Relaxed structures from a DFT study of the reaction O-H* + Si(nPr)(OMe)3 → O-Si(OMe)3* + C3H8 (first ligand exchange) on amorphous SiO2 with 4.1 OH per nm²

They can include metastable forms and reference structures, such as a clean host or a free molecule. Learned potentials proposed many of the starting structures, and made any amorphous part.

A slab (C3H20O63Si30), relaxed in r2SCAN+rVV10 with the first 34 atoms held:
116
Lattice="12.0481 0 0 -0.1842 12.0409 0 0 0 27.5" pbc="T T F"
H 6.495 8.504 6
H 1.397 2.37 6.221
H 5.891 4.253 6.189
H 11.44 11.547 6.235
O 0.269 11.591 6.618
O 0.771 2.226 6.933
O 8.161 3.645 7.092
H 10.633 4.226 7.212
Si 6.606 3.958 7.436
Si 6.571 8.685 7.449
Si 0.771 0.764 7.654
O 7.192 10.182 7.743
H 2.94 4.14 7.884
Si 9.444 3.98 8.027
O 5.941 2.668 8.148
O 7.549 7.546 8.092
O 5.076 8.57 8.086
O 2.237 0.405 8.21
O 6.488 5.182 8.481
O 9.145 0.083 8.704
O 11.695 0.874 8.784
O 9.067 5.368 8.81
O 3.884 10.753 8.875
O 9.703 2.679 8.951
Si 7.654 6.183 8.968
Si 7.948 10.878 9
Si 3.326 0.06 9.347
Si 10.2 1.178 9.301
Si 4.285 9.267 9.312
O 8.806 9.659 9.647
O 2.968 8.441 9.835
O 6.863 11.426 10.101
O 5.329 9.28 10.562
O 2.308 11.819 10.685
Si 3.019 4.297 9.33
O 3.033 5.894 9.444
O 4.471 1.163 9.659
Si 5.368 2.511 9.67
O 4.385 3.742 9.99
O 1.807 3.614 10.167
O 7.331 6.421 10.54
Si 2.862 7.016 10.561
O 6.528 2.613 10.812
O 10.341 1.089 10.903
Si 9.203 9.471 11.211
O 1.415 6.777 11.255
O 11.723 3.264 11.548
O 10.689 10.003 11.475
O 4.141 7.022 11.571
Si 1.289 3.316 11.674
O 9.009 7.961 11.724
Si 7.107 11.48 11.703
O 9.036 3.172 11.779
Si 10.445 2.353 11.923
Si 4.963 8.398 11.908
Si 7.604 2.428 12.018
Si 7.663 7.082 11.973
Si 2.01 0.288 12.141
O 7.951 0.852 12.06
O 8.183 10.356 12.098
O 1.957 1.925 12.222
O 0.326 11.81 12.371
O 6.408 7.995 12.491
O 1.657 4.579 12.663
Si 1.158 6.137 12.724
O 5.858 11.284 12.71
O 3.952 9.249 12.834
Si 11.416 10.594 12.792
O 7.95 6.052 13.179
O 11.678 6.211 13.283
O 0.242 9.344 13.33
O 2.766 11.627 13.268
O 10.714 1.828 13.417
O 7.123 2.757 13.528
O 1.942 7.181 13.707
O 10.322 11.217 13.837
Si 3.37 10.272 13.945
Si 1.162 8.479 14.345
Si 5.962 11.241 14.359
Si 10.312 0.679 14.487
H 8.036 10.401 14.476
Si 8.221 6.419 14.753
Si 11.235 6.596 14.815
O 7.156 10.243 14.84
O 6.234 0.693 14.918
O 8.765 0.981 14.859
Si 7.37 1.838 14.873
O 9.711 7.075 14.851
O 2.281 9.504 14.877
O 4.583 10.646 14.927
H 7.073 8.35 15.122
H 1.897 3.484 15.319
O 7.128 7.415 15.372
O 0.123 7.808 15.397
O 8.199 5.048 15.613
O 11.48 5.294 15.722
O 11.276 0.702 15.768
H 7.343 3.686 16.026
H 11.624 1.551 16.106
H 2.058 1.921 16.151
O 7.184 2.734 16.185
H 8.932 4.791 16.205
C 1.756 2.96 16.266
O 0.366 2.966 16.635
H 2.354 3.431 17.046
Si 11.59 4.319 16.995
O 10.044 3.906 17.285
H 9.875 1.946 17.956
H 0.204 7.078 17.966
O 0.286 5.016 18.244
C 9.639 2.958 18.288
H 8.563 3.048 18.409
C -0.031 6.325 18.72
H 10.959 6.398 18.987
H 10.144 3.169 19.233
H 0.57 6.507 19.608
